Relaxed structures from a DFT study of interstitial O near the interface of amorphous Al2O3 on amorphous InGa3Zn2O8

They can include metastable forms and reference structures, such as a clean host or a free molecule. Learned potentials proposed many of the starting structures, and made any amorphous part.

A periodic cell (Al52Ga30In10O159Zn20, charge -2), relaxed in HSE06:
271
Lattice="11 0 0 0 11 0 0 0 25.3497" pbc="T T T"
O 9.925 4.907 0.12
O 7.88 9.329 0.202
In 2.669 3.938 0.261
Ga 8.319 4.069 0.344
O 0.345 9.988 0.27
Zn 7.395 0.267 0.529
Zn 3.68 0.78 0.639
O 5.618 7.246 0.697
Ga 9.62 9.131 0.905
Ga 3.573 7.321 0.969
In 0.199 6.218 1.129
O 5.849 3.245 1.175
Ga 5.758 5.329 1.248
O 3.83 5.463 1.155
O 1.62 7.806 1.173
Zn 10.832 3.09 1.478
O 7.64 5.35 1.548
O 3.033 2.383 1.637
O 0.349 1.155 1.687
O 8.905 2.899 1.696
O 3.324 10.256 1.75
Zn 1.498 9.763 1.851
O 8.995 10.514 2.15
O 6.296 0.419 2.168
O 9.853 7.706 2.27
O 0.68 4.585 2.398
Ga 6.032 2.158 2.594
O 3.894 7.93 2.801
Zn 8.263 6.586 2.896
Ga 10.295 0.485 3.013
O 5.707 5.661 3.126
Zn 8.38 3.92 3.194
O 7.17 8.101 3.256
Ga 2.752 2.07 3.391
Ga 5.527 7.43 3.542
O 0.342 9.867 3.507
Ga 3.799 9.961 3.476
In 7.241 10.107 3.463
O 4.607 2.562 3.859
Ga 10.667 8.13 3.906
O 7.203 2.511 3.999
Zn 4.526 4.555 3.972
O 0.92 6.807 3.965
O 2.763 0.427 4.125
Ga 1.178 4.893 4.119
Zn 2.754 7.234 4.338
O 10.026 1.72 4.368
O 8.653 5.348 4.393
O 5.348 9.849 4.439
O 1.748 3.03 4.561
O 2.988 5.306 4.821
O 8.461 10.701 5.026
O 2.861 9.023 5.074
Zn 1.462 10.415 5.068
Ga 8.295 1.565 5.204
O 5.007 7.353 5.324
Ga 5.459 2.497 5.557
O 9.983 8.081 5.594
O 5.842 4.295 5.717
Zn 10.698 2.896 5.821
O 0.451 4.709 5.861
Ga 4.479 8.97 6.047
O 6.631 1.249 6.196
In 7.754 5.01 6.252
O 8.749 2.901 6.503
In 2.396 3.895 6.541
Zn 4.75 5.875 6.45
Zn 10.676 6.384 6.544
O 4.009 2.468 6.747
In 9.061 9.601 6.7
O 0.497 10.345 6.688
O 4.509 10.51 7.088
O 7.06 9.213 7.317
Ga 6.3 10.865 7.392
O 0.949 2.465 7.455
O 9.128 5.815 7.499
O 1.254 7.105 7.484
O 6.248 6.068 7.701
Zn 1.517 0.591 7.767
O 3.571 5.117 7.796
Ga 0.801 8.802 7.753
O 4.124 8.122 7.902
O 8.833 0.29 8.113
Ga 4.433 1.946 8.449
In 8.017 2.24 8.456
O 10.065 8.88 8.478
O 6.108 1.185 8.746
Zn 2.805 6.739 8.703
In 6.121 7.865 8.824
Ga 3.826 9.834 8.78
O 3.136 0.79 8.948
O 1.958 9.643 8.864
O 7.095 4.012 9.033
Ga 5.409 4.862 8.962
Ga 0.344 2.742 9.206
Zn 8.761 5.127 9.235
O 9.628 3.236 9.533
O 4.474 3.317 9.672
O 5.443 9.716 9.733
O 0.21 0.907 9.752
Ga 9.568 10.951 9.805
O 1.577 3.942 9.874
Ga 9.46 7.922 9.911
O 4.86 6.308 10.022
O 7.737 7.365 10.016
Zn 1.872 0.081 10.383
O 10.007 6.246 10.402
Zn 6.306 0.261 10.586
O 8.212 1.015 10.61
O 2.036 6.922 10.623
Ga 3.062 3.341 10.842
O 9.786 9.477 10.999
In 0.685 5.396 11.198
O 2.952 9.789 11.294
O 2.453 1.734 11.547
In 9.174 2.588 11.686
Zn 7.862 6.3 11.742
Ga 4.469 6.342 11.813
Ga 2.201 8.262 11.897
O 5.33 0.999 12.106
O 10.964 3.56 12.08
O 8.179 4.428 12.139
O 3.569 4.649 12.062
Zn 3.694 0.109 12.515
O 6.104 6.869 12.467
O 10.324 1.041 12.83
Ga 1.104 1.473 12.837
Ga 9.871 9.087 12.845
O 3.513 7.471 12.985
O 8.528 7.818 12.985
O 0.643 8.313 12.997
O 0.691 5.637 13.297
Ga 6.222 1.814 13.445
O 2.016 10.999 13.538
O 8.062 2.077 13.628
Ga 6.777 8.213 13.573
O 6.02 3.623 13.71
Al 0.176 4.05 13.845
Zn 4.147 4.093 13.776
Al 7.848 4.062 13.832
O 6.603 10.005 13.817
O 1.404 2.777 14.025
Al 0.748 7.051 14.277
O 9.74 9.999 14.437
Ga 9.471 0.92 14.585
O 9.556 4.012 14.587
O 7.529 5.573 14.798
Al 3.791 7.491 14.853
O 4.243 5.684 15.007
O 5.561 1.32 15.149
O 5.824 7.577 15.119
O 3.463 9.284 15.127
Al 2.094 10.44 15.193
O 2.136 6.798 15.27
O 10.377 7.258 15.324
Al 6.521 10.803 15.359
O 3.35 3.41 15.509
Al 5.914 5.758 15.633
Al 8.821 6.459 15.722
O 10.597 1.903 15.847
Al 1.52 2.504 15.806
O 0.873 4.287 15.828
Al 2.575 5.112 15.837
O 8.12 0.346 15.92
Al 10.008 8.97 15.932
O 2.34 0.957 16.036
O 0.728 9.629 16.037
O 8.335 8.183 16.091
Al 4.847 2.669 16.176
Al 9.877 3.542 16.369
O 5.879 4.095 16.492
O 5.813 9.745 16.544
Al 6.678 8.169 16.757
Al 4.152 9.314 16.808
O 8.19 2.843 16.931
O 9.083 5.159 16.918
O 4.109 7.59 16.988
O 6.785 6.323 17.176
Al 7.419 4.391 17.348
Al 8.063 1.185 17.493
O 4.4 1.898 17.65
O 2.671 5.271 17.577
O 2.93 10.182 17.584
O 1.65 2.571 17.752
Al 1.202 9.604 17.78
Al 2.769 1.008 17.903
Al 2.941 6.937 18.127
O 10.31 9.109 18.124
O 10.439 3.468 18.182
O 1.504 7.939 18.234
O 6.654 0.563 18.323
Al 1.318 4.326 18.352
O 9.504 0.836 18.453
Al 0.05 1.816 18.546
O 6.983 8.46 18.475
O 1.004 0.219 18.568
O 0.248 5.722 18.564
Al 9.609 5.04 18.952
Al 7.377 6.769 18.95
Al 10.871 7.415 18.987
O 7.661 4.708 19.069
O 9.12 6.823 19.094
Al 5.247 1.461 19.175
Al 9.614 10.288 19.34
O 4.749 9.273 19.474
Al 6.484 9.9 19.494
O 3.459 0.88 19.638
O 3.596 6.739 19.722
O 2.022 4.249 20.049
O 6.056 6.337 20.04
O 6.073 2.779 20.108
O 0.61 1.927 20.25
O 8.127 10.158 20.193
Al 1.155 0.168 20.462
O 5.712 0.311 20.548
Al 6.238 4.58 20.476
Al 5.006 7.771 20.506
O 2.212 9.71 20.553
Al 3.912 10.399 20.637
O 9.956 4.672 20.681
O 0.312 7.453 20.694
Al 3.096 5.469 20.812
O 10.599 10.34 20.761
O 6.445 8.645 21.223
Al 1.446 3.059 21.272
O 4.509 4.536 21.342
Al 6.688 1.551 21.481
Al 1.858 8.156 21.519
Al 0.265 5.777 21.613
O 8.359 2.14 21.738
O 3.783 8.242 21.805
Al 7.756 9.582 21.845
Al 8.899 3.905 21.866
O 7.345 4.803 21.898
O 2.029 6.325 21.895
O 1.163 0.406 22.242
O 2.848 2.4 22.171
O 0.751 4.127 22.425
O 4.017 10.893 22.474
Al 4.302 3.294 22.586
Al 10.765 10.213 22.588
O 7.087 0.029 22.685
O 9.228 9.048 22.7
O 5.761 2.341 22.766
O 10.166 6.052 22.945
Al 2.623 0.827 23.013
O 0.969 8.864 23.026
O 5.234 6.422 23.289
Al 6.758 5.67 23.359
Al 4.351 7.884 23.417
Al 8.876 1.741 23.47
O 9.47 3.431 23.474
Al 5.49 10.8 23.487
Al 9.435 7.471 23.567
O 10.146 0.531 23.836
O 7.748 7.043 23.992
O 5.568 9.099 24.006
Al 10.999 4.311 24.087
O 4.215 3.416 24.329
O 6.826 4.369 24.558
O 3.058 8.049 24.607
O 2.225 0.643 24.678
Al 5.927 2.653 24.683
O 7.691 1.859 24.787
Al 1.224 8.463 24.772
O 5.312 0.843 24.908
O 1.34 5.321 24.893
O 0.619 2.754 25
O 10.409 7.807 25.014
Al 6.705 8.137 24.988
Al 0.517 0.907 25.187

A periodic cell (Al104Ga60In20O317Zn40, charge +2, net moment 2 μB), relaxed in HSE06:
541
Lattice="11 11 0 -11 11 0 0 0 25.3497" pbc="T T T"
Ga -2.643 3.91 0.195
O -3.182 9.311 0.209
O 7.932 9.37 0.248
O 0.287 9.965 0.281
In 2.468 14.885 0.322
O 0.347 21.004 0.276
In 2.49 3.907 0.381
Zn -3.87 11.102 0.569
O -5.411 7.14 0.657
Zn 7.586 11.317 0.709
Zn -7.394 11.725 0.657
Zn 3.553 11.742 0.683
O -1.938 16.866 0.662
O 5.931 7.155 0.915
Ga -1.436 9.124 0.944
Ga -5.423 16.21 0.871
O 3.737 5.478 1.008
Ga 3.287 7.3 0.989
Ga 5.488 16.186 0.952
Ga 3.564 18.376 0.952
Ga -1.341 20.142 0.957
O -2.077 5.477 1.118
O -5.177 14.07 1.096
O 3.632 16.472 1.118
In -0.075 6.199 1.214
O 1.453 7.729 1.176
O 5.742 14.19 1.189
O 1.692 18.945 1.228
O -2.712 17.277 1.474
In 0.381 17.397 1.523
O -2.019 2.854 1.586
Zn -0.079 2.94 1.647
O 0.117 12.158 1.643
Zn -0.237 14.048 1.648
O -2.126 14.568 1.598
O 0.388 1.06 1.746
O 3.271 10.164 1.747
O -7.983 13.349 1.655
O 2.897 13.356 1.682
O -7.632 10.199 1.753
Zn 1.439 9.713 1.867
Zn -9.502 9.927 1.894
O -2.046 10.499 2.171
O 9.008 10.596 2.168
O -4.795 11.299 2.237
O 6.285 11.386 2.16
O 0.767 4.527 2.325
O -1.129 7.79 2.33
O -0.965 18.882 2.342
O 0.622 15.556 2.478
O 3.988 7.776 2.641
Ga -4.979 13.063 2.603
Ga 6.025 13.12 2.61
O -6.993 7.868 2.747
O -4.939 16.332 2.745
O -5.038 5.506 2.78
Zn -2.688 6.403 2.762
Ga 5.738 7.23 2.98
O -3.744 7.981 3.106
Ga -0.723 11.391 3.101
Ga 10.297 11.485 3.142
Zn -3 15.23 3.215
Zn -2.305 3.661 3.279
O 7.308 8.097 3.309
Ga -5.362 7.272 3.365
Ga -8.165 13.056 3.437
Ga -7.082 9.906 3.461
O 0.383 9.86 3.55
In -3.691 9.985 3.5
Ga 3.845 9.984 3.457
In 7.272 10.132 3.506
Ga 2.79 13.082 3.466
O 0.444 20.994 3.636
O -3.652 13.485 3.799
O -6.335 13.559 3.842
O 1.015 17.81 3.841
O 1.008 6.769 3.892
Ga -0.261 8.091 3.947
O 7.266 13.454 3.927
O 4.635 13.554 3.857
Zn 4.754 15.585 3.916
Ga -0.129 19.245 3.944
Zn -6.214 15.606 3.959
Ga 1.274 4.862 4.077
O -8.058 11.403 4.143
O 2.807 11.417 4.125
Zn 2.904 7.156 4.224
Ga 1.268 15.845 4.163
O -1.013 1.937 4.274
O -2.313 5.235 4.3
O -0.93 12.744 4.33
Zn 2.889 18.161 4.288
O -5.549 9.74 4.446
O 5.404 9.906 4.394
Zn -2.615 18.115 4.466
O 1.767 2.986 4.554
O 1.757 13.994 4.635
O 3.112 5.226 4.67
O 3.096 16.238 4.683
O -2.493 16.295 4.677
O 2.977 8.956 4.925
O 5.15 7.234 4.974
O -8.039 8.951 5.007
O -2.43 10.687 4.99
O 8.656 10.746 4.971
Zn 1.579 10.344 5.104
Ga -2.679 12.572 5.125
O -5.899 7.201 5.168
Zn -9.309 10.444 5.177
Ga 8.296 12.576 5.225
O -1.167 19.028 5.454
O -0.943 8.043 5.624
Ga -5.616 13.442 5.588
Ga 5.457 13.466 5.567
O 5.898 15.268 5.622
O -5.151 15.222 5.667
O 0.536 4.723 5.823
Zn -0.286 13.881 5.832
Zn -0.315 2.957 5.898
Ga 4.64 8.855 5.873
O 0.501 15.717 5.868
Ga -6.405 8.842 5.991
O -4.379 12.19 6.036
O 6.64 12.188 6.122
In -3.201 5 6.206
Zn 4.785 5.967 6.343
Zn 4.797 16.837 6.441
O -2.258 2.886 6.52
In 2.431 3.871 6.523
O -2.227 13.802 6.513
Zn -0.246 6.362 6.595
In 2.418 14.856 6.586
In -3.293 15.794 6.577
In -1.881 9.579 6.707
In 9.161 9.675 6.731
O 0.613 10.289 6.715
O 0.565 21.278 6.69
O -7.025 13.403 6.766
O 4.04 13.455 6.753
Zn -0.257 17.273 6.753
O 4.528 10.441 6.942
O -6.487 10.446 6.998
O -3.918 9.189 7.235
O 7.133 9.217 7.21
Ga -4.705 10.835 7.277
Ga 6.281 10.827 7.354
O 1.361 18.084 7.408
O 0.946 2.473 7.459
O -1.815 5.739 7.459
O 1.331 7.063 7.511
O 0.938 13.487 7.481
O -1.829 16.785 7.605
O -4.746 17.089 7.622
O 3.657 5.104 7.702
O -4.698 6.012 7.672
O 4.235 8.048 7.692
O -6.789 8.057 7.795
Ga 0.866 8.758 7.808
Zn -9.542 11.59 7.843
Zn 1.487 11.62 7.775
O 3.606 16.093 7.759
Ga 0.891 19.754 7.8
O -2.091 11.231 8.105
O 8.936 11.293 8.14
O -0.881 19.727 8.373
O -0.88 8.849 8.485
Ga -6.548 12.911 8.47
Ga 4.443 12.924 8.459
In -2.944 13.134 8.483
In 8.039 13.229 8.499
Ga 3.857 9.777 8.6
Zn 2.897 6.724 8.7
Ga -7.13 9.8 8.694
O -4.872 12.123 8.666
O 6.129 12.166 8.692
O -3.901 14.987 8.725
Zn 2.898 17.708 8.71
In -4.819 7.835 8.793
In 6.177 7.854 8.767
O 2.063 9.494 8.945
O -8.969 9.569 8.918
O -7.84 11.742 8.932
O 3.149 11.731 8.87
Ga -5.637 15.857 8.852
Ga 5.468 15.837 8.983
O -3.866 4 9.101
Ga 0.381 2.774 9.237
Zn -2.21 5.152 9.237
Ga 0.353 13.735 9.261
Zn -2.169 16.079 9.346
O -1.347 3.228 9.53
O -1.388 14.198 9.549
O 5.464 9.711 9.586
O 0.285 0.905 9.737
O -5.546 9.663 9.684
O 0.268 11.874 9.731
O -6.478 14.306 9.658
O 4.491 14.301 9.661
O 1.644 3.97 9.837
Ga -1.381 10.914 9.81
O 1.603 14.961 9.845
O 4.84 6.309 9.932
Ga -1.488 7.91 9.935
Ga 9.605 11.015 9.868
Ga -1.524 18.896 9.865
O -6.136 6.301 9.982
O -3.204 7.298 9.97
O -3.239 18.315 9.97
O -0.9 6.242 10.354
Zn -9.041 11.099 10.428
Zn 1.964 11.053 10.375
O -0.945 17.258 10.434
Zn -4.714 11.204 10.573
Zn 6.269 11.248 10.56
O -2.788 11.985 10.563
O 8.201 12.043 10.596
O 2.096 17.942 10.6
O 2.167 6.93 10.668
Ga 3.106 3.353 10.839
Ga 3.083 14.355 10.839
O -1.198 20.472 10.929
O -1.193 9.466 11.013
In 0.776 5.437 11.181
In 0.757 16.421 11.176
O -8.015 9.81 11.367
O 2.997 9.815 11.379
O 2.445 12.769 11.538
O -8.535 12.781 11.573
In -1.859 2.638 11.672
Ga 4.409 6.38 11.741
In -1.866 13.542 11.702
Zn -3.158 6.331 11.761
Zn -3.173 17.317 11.751
Ga 4.455 17.367 11.787
Ga 2.214 8.303 11.942
Ga 2.208 19.281 11.898
O -0.015 3.581 11.983
O 3.567 4.674 12.046
O -0.04 14.529 11.983
O 3.555 15.675 12.048
O -5.673 12.003 12.079
O 5.327 12.032 12.068
O -2.818 15.433 12.118
O -2.792 4.476 12.165
O -4.917 6.925 12.426
O 6.057 6.913 12.392
Zn -7.299 11.121 12.597
Zn 3.706 11.149 12.572
O -0.688 1.138 12.817
Ga 1.097 12.546 12.837
Ga -1.146 20.072 12.78
Ga 1.103 1.56 12.857
Ga -1.132 9.098 12.875
O -0.686 12.077 12.854
O -2.522 18.853 12.934
O 3.506 7.467 13.005
O -2.496 7.852 12.979
O 0.643 8.331 13.023
O 3.483 18.451 12.99
O 0.624 19.298 12.964
O 0.644 5.659 13.298
O 0.658 16.612 13.276
Ga -4.807 12.844 13.427
Ga 6.194 12.874 13.413
Ga 6.719 8.243 13.523
O 1.997 11.083 13.544
Ga -4.251 8.248 13.568
O -9.032 11.068 13.552
O -2.961 13.097 13.622
O 8.037 13.124 13.623
Al 0.07 4.072 13.703
O -4.995 14.655 13.688
O 5.996 14.679 13.679
Al 0.062 15.035 13.7
Al -3.174 4.098 13.848
Zn 4.14 4.154 13.78
O -4.434 10.04 13.809
O 6.549 10.034 13.774
Al -3.175 15.082 13.826
Zn 4.12 15.147 13.785
O 1.299 2.876 14.087
O 1.299 13.85 14.083
Al 0.721 18.032 14.247
Al 0.723 7.06 14.303
O 9.716 10.038 14.338
O -1.269 10.022 14.46
O -1.443 4.042 14.602
Ga -1.54 11.935 14.611
Ga 9.448 11.968 14.562
O -1.452 15.027 14.594
O -3.491 5.606 14.808
Al -7.258 7.491 14.849
Al 3.764 7.494 14.84
O -3.485 16.597 14.792
O 4.237 5.707 15.039
O 4.217 16.704 15.035
O -5.213 7.613 15.106
O 5.808 7.611 15.099
O -7.634 9.295 15.095
O 3.402 9.303 15.094
O -5.47 12.358 15.133
O 5.532 12.364 15.118
Al -8.998 10.466 15.192
Al 2.04 10.476 15.169
O 2.118 6.787 15.286
O -0.649 7.282 15.349
Al -4.51 10.842 15.346
Al 6.495 10.845 15.307
O 2.088 17.773 15.268
O -0.674 18.271 15.254
O 3.325 3.433 15.508
O 3.309 14.429 15.513
Al -5.109 5.792 15.64
Al -5.092 16.786 15.641
Al -2.212 6.496 15.747
Al -2.212 17.481 15.739
Al -1.044 19.991 15.789
O -0.447 1.909 15.881
Al 1.471 2.524 15.857
Al 2.588 5.127 15.896
O -2.914 11.372 15.927
O 8.098 11.36 15.894
O -0.435 12.906 15.9
Al 1.467 13.508 15.86
Al 2.558 16.117 15.893
Al -1.014 8.993 15.968
O 0.72 9.651 16.049
O 0.891 4.289 16.133
O -2.704 8.22 16.1
O -8.706 11.965 16.05
O 2.321 11.962 16.063
O 0.857 15.271 16.124
O -2.68 19.225 16.087
O 0.635 20.654 16.063
Al -6.178 13.7 16.179
Al 4.819 13.7 16.173
Al -1.128 3.571 16.396
Al -1.103 14.581 16.408
O -5.246 9.8 16.537
O 5.784 9.81 16.515
O -5.13 15.123 16.502
O 5.857 15.124 16.487
Al -4.377 8.214 16.743
Al 6.64 8.224 16.727
Al -6.915 9.357 16.739
Al 4.119 9.366 16.727
O -2.842 2.863 16.938
O -1.954 5.18 16.935
O -1.937 16.185 16.941
O -6.918 7.64 16.981
O 4.125 7.657 17.01
O -2.817 13.871 16.956
O -4.255 6.373 17.181
O -4.223 17.378 17.177
Al -3.614 4.41 17.357
Al -3.595 15.409 17.367
Al -2.934 12.216 17.487
Al 8.063 12.202 17.465
O 2.724 5.319 17.634
O -8.109 10.178 17.613
O 2.969 10.197 17.647
O 2.686 16.306 17.629
O -6.631 12.923 17.655
O 4.395 12.941 17.666
O 1.618 2.534 17.81
Al 1.217 9.619 17.778
O 1.623 13.53 17.821
Al 1.132 20.596 17.815
Al -8.272 12.006 17.916
Al 2.77 12.024 17.927
O -0.717 9.112 18.098
Al 2.941 17.977 18.143
O -0.625 3.461 18.219
Al 1.265 4.349 18.222
Al 2.966 6.991 18.156
O 1.496 7.957 18.242
O -4.37 11.624 18.335
O 6.635 11.613 18.335
O -0.611 14.466 18.264
Al 1.252 15.344 18.267
O 1.476 18.932 18.258
O -0.692 20.101 18.276
O -4.07 8.528 18.469
O 6.944 8.55 18.452
O -1.533 11.823 18.495
O 9.437 11.806 18.503
Al 0 1.809 18.557
O 0.21 5.73 18.589
O -10.034 11.213 18.604
O 0.992 11.194 18.616
Al 0.029 12.809 18.586
O 0.199 16.725 18.667
Al -3.647 6.828 18.924
Al -3.657 17.855 18.925
Al -1.438 5.055 18.96
Al -0.147 7.429 18.959
Al -1.444 16.051 19.022
Al -0.17 18.437 19.024
O -3.394 4.771 19.077
O -1.907 6.864 19.091
O -3.402 15.739 19.1
O -1.93 17.841 19.137
Al -5.806 12.518 19.188
Al 5.23 12.553 19.206
Al -1.418 10.252 19.335
Al -4.527 10.053 19.382
Al 6.483 10.072 19.371
Al 9.532 10.256 19.402
O -6.201 9.354 19.594
O 4.86 9.345 19.708
O -7.519 11.888 19.658
O 3.502 11.923 19.673
O 3.604 17.797 19.745
O 3.563 6.829 19.789
O 1.98 4.258 20.02
O 1.977 15.249 20.039
O -4.917 6.438 20.097
O 6.059 6.444 20.078
O -5.02 13.91 20.127
O 6.069 13.899 20.117
O -2.922 10.073 20.2
O 0.542 1.904 20.267
O 8.028 10.039 20.267
O 0.574 12.887 20.301
Al 1.116 11.134 20.491
Al -9.951 11.163 20.486
Al -4.79 15.705 20.485
Al 6.247 15.691 20.499
Al -5.997 7.826 20.578
O -8.866 9.725 20.576
O 2.241 9.723 20.619
Al -7.185 10.401 20.648
O -5.191 11.44 20.613
O 5.801 11.463 20.634
O -1.138 4.711 20.698
O 0.291 7.491 20.68
Al 5.013 7.824 20.671
Al 3.908 10.484 20.699
Al 3.019 5.499 20.781
O -0.443 10.315 20.772
O -1.169 15.721 20.794
Al 3.06 16.482 20.761
O 0.248 18.471 20.752
O -0.506 21.381 20.831
Al 1.406 3.06 21.194
Al 1.443 14.048 21.239
O 4.476 15.579 21.344
O 4.466 4.659 21.416
Al -4.413 12.804 21.429
Al 0.148 5.821 21.535
Al 1.848 8.124 21.537
Al 6.65 12.817 21.47
Al 1.807 19.149 21.542
O -4.676 8.619 21.552
Al 0.218 16.791 21.593
O 6.354 8.494 21.721
O -7.302 8.263 21.831
Al -3.267 9.512 21.837
O 1.906 6.238 21.916
O 3.71 8.141 21.935
Al 7.702 9.521 21.933
O -2.72 13.228 21.916
O 1.983 17.283 21.892
O -3.713 4.838 22.01
O 8.335 13.303 21.961
Al -2.171 14.988 22.044
O -3.755 15.841 22.009
Al -2.059 4.125 22.111
O 2.818 13.416 22.21
O -8.207 13.453 22.18
O -9.891 11.411 22.283
O 1.136 11.356 22.288
O 0.54 3.989 22.376
O -7.011 10.926 22.449
O 0.654 15.054 22.415
O 4.021 10.899 22.527
Al -0.248 10.149 22.573
Al -6.792 14.395 22.617
Al 4.23 14.39 22.63
Al -0.274 21.204 22.616
O -1.795 9.03 22.693
O -1.776 20.052 22.745
O -1.024 6.028 22.844
O -3.805 10.994 22.848
O -5.312 13.42 22.834
O 5.717 13.456 22.841
O 7.197 11.06 22.888
O 0.914 8.803 23.039
Al 2.59 11.833 23.048
Al -8.418 11.856 23.003
O -0.749 17.048 23.063
O 0.927 19.861 23.055
Al -4.338 5.72 23.411
O -5.898 6.364 23.35
Al -6.716 7.86 23.413
Al -5.546 10.691 23.418
Al -2.502 12.182 23.375
Al -4.278 16.806 23.415
Al -1.647 7.464 23.546
Al 4.327 7.942 23.536
Al 8.513 12.336 23.463
Al 5.478 10.797 23.574
Al -1.506 18.509 23.603
O 5.172 6.449 23.672
O -0.962 11.464 23.818
O -1.736 14.802 23.802
O -1.686 3.76 23.91
O 10.04 11.511 23.884
Al 0.07 4.064 24.027
O -3.327 7.068 23.988
Al -0.002 15.337 24.01
O -3.216 18.105 24.014
O -5.544 9.075 24.1
O 5.497 9.145 24.241
O -6.932 14.409 24.386
O 4.094 14.505 24.389
O 2.988 18.991 24.589
O 2.964 8.064 24.666
O -8.805 11.663 24.676
O 2.11 11.733 24.707
Al -5.351 13.496 24.709
O -4.323 4.558 24.814
Al 1.098 8.437 24.783
O -3.388 12.815 24.808
Al 5.754 13.603 24.751
O -4.276 15.591 24.785
Al 1.2 19.479 24.799
O -5.738 11.725 24.877
O 5.14 11.889 24.91
O 7.577 12.91 24.863
O 0.976 5.215 24.999
O -0.688 7.767 25.009
Al -4.352 8.117 25.001
O 0.43 13.808 25.034
O 0.565 2.68 25.058
Al 6.749 8.176 25.064
O -0.562 18.809 25.076
Al 0.465 0.833 25.193
Al 0.384 11.907 25.18
O 0.958 16.297 25.164
Ga -2.802 14.531 25.3
